Relaxed point defects in Bi12SnO20 (I23)

Each is one defect in a periodic cell, named by the atoms that it adds and removes. Nearby atoms may have rearranged, and its site needn't be the most stable one. Unless it was free, the lattice is the bulk crystal's, which may come from another functional.

Al in place of one Sn atom (AlBi24O40Sn, charge +1), loosely relaxed in r2SCAN:
66
Lattice="0 0 -10.2597 0 10.2597 0 10.2597 0 0" pbc="T T T"
O 6.459 2.565 -10.154
Bi 1.795 3.418 -10.203
O 3.777 7.732 -10.088
Bi 8.452 6.899 -9.978
Al 0.305 0.266 -9.751
O 1.075 9.034 -9.172
O 9.082 0.914 -9.013
O 7.75 5.21 -8.871
O 1.461 1.455 -8.813
O 2.536 4.832 -8.807
Bi 3.326 0.009 -8.482
Bi 5.208 3.323 -8.432
Bi 4.995 6.942 -8.374
Bi 7.069 10.076 -8.439
O 8.236 8.227 -8.168
O 4.852 1.412 -7.7
O 10.11 3.702 -7.696
O 0.082 6.43 -7.684
O 5.176 8.893 -7.644
O 7.007 3.195 -7.082
O 3.169 6.996 -7.076
Bi 10.242 1.736 -6.995
Bi 10.147 8.4 -6.998
Bi 8.409 4.919 -6.882
Bi 1.808 5.225 -6.884
O 7.666 0.154 -6.462
O 2.572 10.114 -6.533
O 3.968 4.005 -6.243
O 6.281 6.273 -6.247
Bi 6.869 1.884 -5.282
O 1.338 2.514 -5.322
Bi 3.374 8.391 -5.341
O 8.972 7.748 -5.171
O 8.839 2.617 -5.093
Sn 5.135 5.133 -5.114
O 1.413 7.68 -5.051
Bi 3.277 1.821 -5.028
Bi 7.017 8.454 -4.95
O 6.266 3.989 -3.975
O 4.024 6.272 -3.946
O 2.609 0.054 -3.801
O 7.707 10.233 -3.767
Bi 9.992 1.875 -3.362
Bi 1.902 4.995 -3.274
Bi 0.3 8.494 -3.346
O 3.178 3.15 -3.185
Bi 8.477 5.381 -3.236
O 7.126 7.157 -3.095
O 0.13 3.793 -2.592
O 5.253 1.346 -2.487
O 10.186 6.585 -2.516
O 5.089 8.966 -2.457
O 8.17 2.16 -2.08
O 2.118 8.22 -2.03
Bi 4.961 3.332 -1.853
Bi 3.334 10.091 -1.85
Bi 7.022 0.284 -1.816
Bi 5.326 6.99 -1.793
O 7.813 5.091 -1.256
O 2.56 5.191 -1.296
O 0.706 0.727 -1.217
O 9.848 9.939 -1.191
Bi 1.789 7.141 -0.157
O 3.708 2.593 -0.13
Bi 8.417 3.256 -0.15
O 6.537 7.685 -0.051

Al in place of one Sn atom (AlBi24O40Sn, charge +3), loosely relaxed in r2SCAN:
66
Lattice="0 0 -10.2597 0 10.2597 0 10.2597 0 0" pbc="T T T"
Bi 1.834 3.551 -10.207
O 3.756 7.766 -10.071
Bi 8.426 6.947 -10.044
Al 0.405 0.309 -9.556
O 1.202 9.075 -9.118
O 7.762 5.23 -8.97
O 2.583 4.993 -8.84
O 1.538 1.503 -8.598
O 9.294 0.812 -8.474
Bi 5.255 3.267 -8.47
Bi 4.968 6.879 -8.419
Bi 7.018 9.987 -8.42
Bi 3.418 10.203 -8.424
O 8.246 8.163 -8.172
O 10.184 3.84 -7.76
O 5.051 1.321 -7.74
O 0.14 6.495 -7.672
O 5.228 8.856 -7.715
O 7.111 3.177 -7.167
Bi 0.083 1.972 -7.03
Bi 8.323 5.041 -6.955
O 3.227 7.036 -7.021
Bi 1.848 5.306 -6.895
Bi 10.109 8.427 -6.947
O 2.696 10.097 -6.468
O 7.56 10.255 -6.427
O 3.988 3.911 -6.299
O 6.289 6.167 -6.336
Bi 6.891 1.84 -5.394
O 1.346 2.353 -5.398
O 8.991 2.315 -5.308
Sn 5.124 5.062 -5.164
O 8.937 7.726 -5.16
Bi 3.368 8.351 -5.225
Bi 3.349 1.728 -5.003
O 1.374 7.699 -5.005
Bi 6.971 8.455 -4.946
O 6.306 3.943 -4.043
O 4.027 6.213 -3.99
O 2.544 0.072 -3.761
O 7.647 10.211 -3.787
Bi 9.996 1.799 -3.283
Bi 1.856 5.003 -3.304
Bi 8.439 5.404 -3.326
Bi 0.248 8.449 -3.322
O 3.098 3.131 -3.249
O 7.115 7.163 -3.068
O 0.072 3.773 -2.679
O 5.159 1.345 -2.554
O 10.163 6.533 -2.536
O 5.03 8.969 -2.461
O 8.125 2.16 -2.205
O 2.046 8.253 -1.992
Bi 6.916 0.302 -1.857
Bi 4.907 3.334 -1.903
Bi 5.308 6.99 -1.804
Bi 3.295 10.092 -1.815
O 7.765 5.102 -1.337
O 2.516 5.177 -1.314
O 0.557 0.959 -0.995
O 9.725 10.163 -0.861
Bi 8.382 3.328 -0.306
O 3.704 2.632 -0.133
Bi 1.766 7.188 -0.094
O 6.494 7.705 -0.05
O 6.44 2.593 -0.028

Al in place of one Sn atom (AlBi24O40Sn, atomic moments summing to 0.9 μB), loosely relaxed in r2SCAN:
66
Lattice="0 0 -10.2597 0 10.2597 0 10.2597 0 0" pbc="T T T"
O 6.495 2.558 -10.142
Bi 1.788 3.232 -10.12
Bi 8.475 7.035 -10.115
O 3.76 7.694 -10.124
O 9.231 1.078 -9.276
O 1.026 9.261 -9.17
O 2.501 4.998 -8.926
O 7.741 5.236 -8.926
Bi 3.22 0.141 -8.478
Bi 7.007 10.108 -8.462
Bi 5.256 3.293 -8.425
Bi 5.004 6.954 -8.412
O 1.997 1.996 -8.272
O 8.27 8.278 -8.269
O 4.996 1.335 -7.76
O 10.127 3.746 -7.713
O 0.13 6.499 -7.703
O 5.253 8.913 -7.743
O 7.047 3.19 -7.062
O 3.205 7.044 -7.063
Bi 0.144 1.781 -7.045
Bi 8.407 4.976 -6.969
Bi 1.84 5.256 -6.966
Bi 10.114 8.445 -6.986
O 7.702 0.135 -6.507
O 2.558 10.128 -6.513
O 3.985 3.987 -6.277
O 6.267 6.262 -6.274
Bi 6.958 1.843 -5.266
O 1.332 2.498 -5.269
O 8.901 7.741 -5.251
Bi 3.285 8.407 -5.276
Sn 5.121 5.125 -5.136
Bi 3.295 1.844 -5.011
O 8.918 2.513 -5.02
O 1.324 7.752 -5.023
Bi 6.946 8.416 -4.989
O 6.267 3.988 -3.999
O 3.985 6.268 -3.995
O 2.557 0.136 -3.762
O 7.693 10.126 -3.759
Bi 10.115 1.807 -3.27
Bi 1.847 5.006 -3.304
Bi 8.414 5.281 -3.309
O 3.2 3.211 -3.222
O 7.057 7.063 -3.202
Bi 0.131 8.483 -3.19
O 0.141 3.756 -2.563
O 10.124 6.505 -2.551
O 5.246 1.338 -2.517
O 5.011 8.915 -2.507
O 8.278 1.993 -2.004
O 1.995 8.268 -1.982
Bi 4.987 3.3 -1.855
Bi 7.03 0.151 -1.792
Bi 5.274 6.958 -1.838
Bi 3.247 10.12 -1.809
O 7.739 5.008 -1.357
O 2.518 5.253 -1.345
O 1.09 0.992 -1.036
O 9.248 9.197 -1.045
Bi 8.451 3.251 -0.152
O 3.75 2.562 -0.141
Bi 1.805 7 -0.143
O 6.506 7.698 -0.131
Al 0.001 10.25 -0.011

Al in place of one Sn atom (AlBi24O40Sn, charge +2, atomic moments summing to 0.9 μB), loosely relaxed in r2SCAN:
66
Lattice="0 0 -10.2597 0 10.2597 0 10.2597 0 0" pbc="T T T"
O 6.435 2.585 -10.194
Bi 1.795 3.431 -10.183
O 3.793 7.706 -10.083
Bi 8.465 6.917 -9.989
Al 0.375 0.277 -9.668
O 1.093 9.007 -9.176
O 9.129 0.86 -8.937
O 7.754 5.225 -8.898
O 2.563 4.84 -8.804
O 1.499 1.452 -8.733
Bi 3.383 10.251 -8.457
Bi 5.203 3.32 -8.443
Bi 5.014 6.921 -8.367
Bi 7.077 10.042 -8.437
O 8.248 8.208 -8.154
O 4.873 1.407 -7.688
O 10.111 3.713 -7.718
O 0.104 6.435 -7.683
O 5.206 8.884 -7.65
O 7.017 3.2 -7.112
O 3.199 6.985 -7.052
Bi 10.226 1.769 -6.994
Bi 10.169 8.401 -7.003
Bi 8.4 4.943 -6.903
Bi 1.834 5.227 -6.878
O 7.674 0.15 -6.465
O 2.613 10.079 -6.521
O 3.964 3.988 -6.247
O 6.286 6.261 -6.245
O 1.322 2.472 -5.354
Bi 6.843 1.89 -5.319
Bi 3.396 8.372 -5.308
O 8.991 7.775 -5.163
O 8.834 2.602 -5.132
Sn 5.127 5.124 -5.117
Bi 3.276 1.79 -5.03
O 1.418 7.675 -5.044
Bi 7.023 8.466 -4.953
O 6.258 3.97 -3.985
O 4.018 6.251 -3.934
O 2.579 0.039 -3.794
O 7.683 10.248 -3.767
Bi 9.948 1.881 -3.383
Bi 0.297 8.463 -3.375
Bi 1.884 4.989 -3.281
Bi 8.458 5.385 -3.269
O 3.134 3.132 -3.207
O 7.13 7.179 -3.097
O 0.089 3.799 -2.626
O 5.202 1.351 -2.508
O 10.179 6.568 -2.536
O 5.076 8.973 -2.439
O 8.138 2.171 -2.112
O 2.099 8.217 -2.013
Bi 4.914 3.345 -1.868
Bi 3.318 10.081 -1.85
Bi 6.957 0.305 -1.829
Bi 5.341 6.991 -1.782
O 7.788 5.114 -1.281
O 2.541 5.157 -1.296
O 0.721 0.818 -1.148
O 9.897 10.074 -1.124
Bi 8.379 3.304 -0.2
O 3.69 2.576 -0.14
Bi 1.808 7.111 -0.145
O 6.548 7.704 -0.043

Al in place of one Sn atom (AlBi48O80Sn3, charge -1), relaxed in r2SCAN:
132
Lattice="-10.2597 -10.2597 0 -10.2597 0 -10.2597 0 -10.2597 -10.2597" pbc="T T T"
O -18.544 -18.544 -18.544
O -12.238 -12.239 -18.54
Bi -10.39 -12.043 -17.302
Bi -10.136 -8.482 -17.314
O -7.705 -10.391 -16.766
O -12.82 -10.131 -16.764
O -16.529 -16.529 -16.529
O -14.251 -14.25 -16.527
O -11.595 -12.77 -15.52
O -8.928 -7.75 -15.523
Sn -15.391 -15.39 -15.391
O -8.892 -12.792 -15.289
Bi -13.556 -12.108 -15.258
Bi -6.969 -8.412 -15.263
O -11.633 -7.725 -15.288
O -14.252 -16.527 -14.252
O -16.527 -14.252 -14.251
O -12.862 -10.369 -14.033
O -7.659 -10.153 -14.034
Bi -12.109 -15.259 -13.554
Bi -10.106 -12.074 -13.557
Bi -10.416 -8.443 -13.562
Bi -8.413 -5.258 -13.554
O -13.458 -13.458 -13.457
O -7.064 -7.061 -13.458
O -10.369 -14.032 -12.86
O -10.153 -6.485 -12.862
O -10.133 -16.763 -12.819
O -15.523 -11.595 -12.77
O -5.233 -11.628 -12.793
O -15.288 -8.89 -12.796
O -4.996 -8.925 -12.768
O -10.389 -3.753 -12.814
O -12.241 -18.538 -12.241
O -18.539 -12.24 -12.239
O -8.314 -12.207 -12.205
O -12.207 -8.312 -12.207
Bi -15.262 -13.554 -12.108
Bi -6.962 -10.416 -12.076
Bi -13.559 -10.103 -12.075
Bi -5.261 -6.965 -12.109
Bi -17.308 -10.389 -12.041
Bi -3.213 -10.127 -12.041
O -12.771 -15.522 -11.596
O -7.725 -15.286 -11.631
O -12.797 -5.232 -11.631
O -7.751 -4.995 -11.595
O -11.401 -11.4 -11.4
O -9.12 -9.12 -11.4
Bi -12.042 -17.305 -10.39
Bi -8.445 -13.562 -10.414
O -14.036 -12.862 -10.367
O -3.755 -12.816 -10.388
O -16.765 -7.702 -10.391
O -6.485 -7.657 -10.368
Bi -12.078 -6.958 -10.415
Bi -8.48 -3.21 -10.389
Al -20.514 -10.258 -10.258
Sn -10.26 -10.26 -10.26
O -6.486 -12.863 -10.151
O -14.036 -7.655 -10.154
Bi -8.482 -17.313 -10.134
Bi -12.077 -13.558 -10.103
O -16.765 -12.821 -10.131
O -3.756 -7.699 -10.133
Bi -8.445 -6.961 -10.105
Bi -12.041 -3.21 -10.13
O -1.035 -9.223 -9.219
O -9.21 -1.03 -9.219
O -9.12 -11.399 -9.121
O -11.4 -9.12 -9.121
O -7.749 -15.524 -8.925
O -12.796 -15.289 -8.89
O -7.725 -5.234 -8.89
O -12.771 -4.998 -8.923
Bi -3.21 -10.389 -8.478
Bi -17.315 -10.136 -8.481
Bi -5.26 -13.554 -8.41
Bi -13.564 -10.415 -8.441
Bi -6.96 -10.107 -8.443
Bi -15.264 -6.968 -8.411
Bi -4.974 -6.939 -8.42
Bi -5.287 -3.324 -8.42
O -12.208 -12.206 -8.312
O -8.315 -8.315 -8.315
O -10.392 -16.767 -7.704
O -10.153 -14.037 -7.657
O -15.288 -11.633 -7.721
O -4.997 -11.596 -7.748
O -15.522 -8.924 -7.747
O -5.234 -8.89 -7.724
O -10.37 -6.486 -7.659
O -10.131 -3.756 -7.699
O -7.062 -13.459 -7.062
O -13.46 -7.063 -7.062
O -3.188 -7.075 -7.074
O -7.074 -3.188 -7.073
Bi -8.411 -15.262 -6.967
Bi -10.415 -12.079 -6.957
Bi -10.107 -8.445 -6.962
Bi -12.111 -5.262 -6.965
Bi -1.84 -5.291 -6.939
Bi -8.42 -4.974 -6.939
O -7.659 -10.369 -6.486
O -12.864 -10.15 -6.485
O -6.269 -6.268 -6.269
O -3.991 -3.992 -6.267
Bi -6.967 -12.109 -5.258
Bi -13.558 -8.41 -5.261
Bi -3.325 -8.42 -5.288
Bi -6.939 -1.839 -5.289
O -11.63 -12.795 -5.231
O -8.894 -7.726 -5.233
Sn -5.13 -5.13 -5.13
O -8.926 -12.768 -4.998
Bi -6.941 -8.421 -4.973
O -11.598 -7.75 -4.998
Bi -3.322 -1.84 -4.971
O -3.992 -6.267 -3.993
O -6.267 -3.991 -3.993
O -12.818 -10.389 -3.753
O -7.703 -10.13 -3.754
Bi -8.422 -5.286 -3.322
Bi -1.839 -4.97 -3.321
Bi -10.133 -12.037 -3.204
Bi -10.391 -8.477 -3.212
O -7.075 -7.072 -3.188
O -3.187 -3.185 -3.186
Bi -5.289 -6.938 -1.84
Bi -4.972 -3.32 -1.839
O -9.218 -9.216 -1.036
O -1.028 -1.042 -1.036
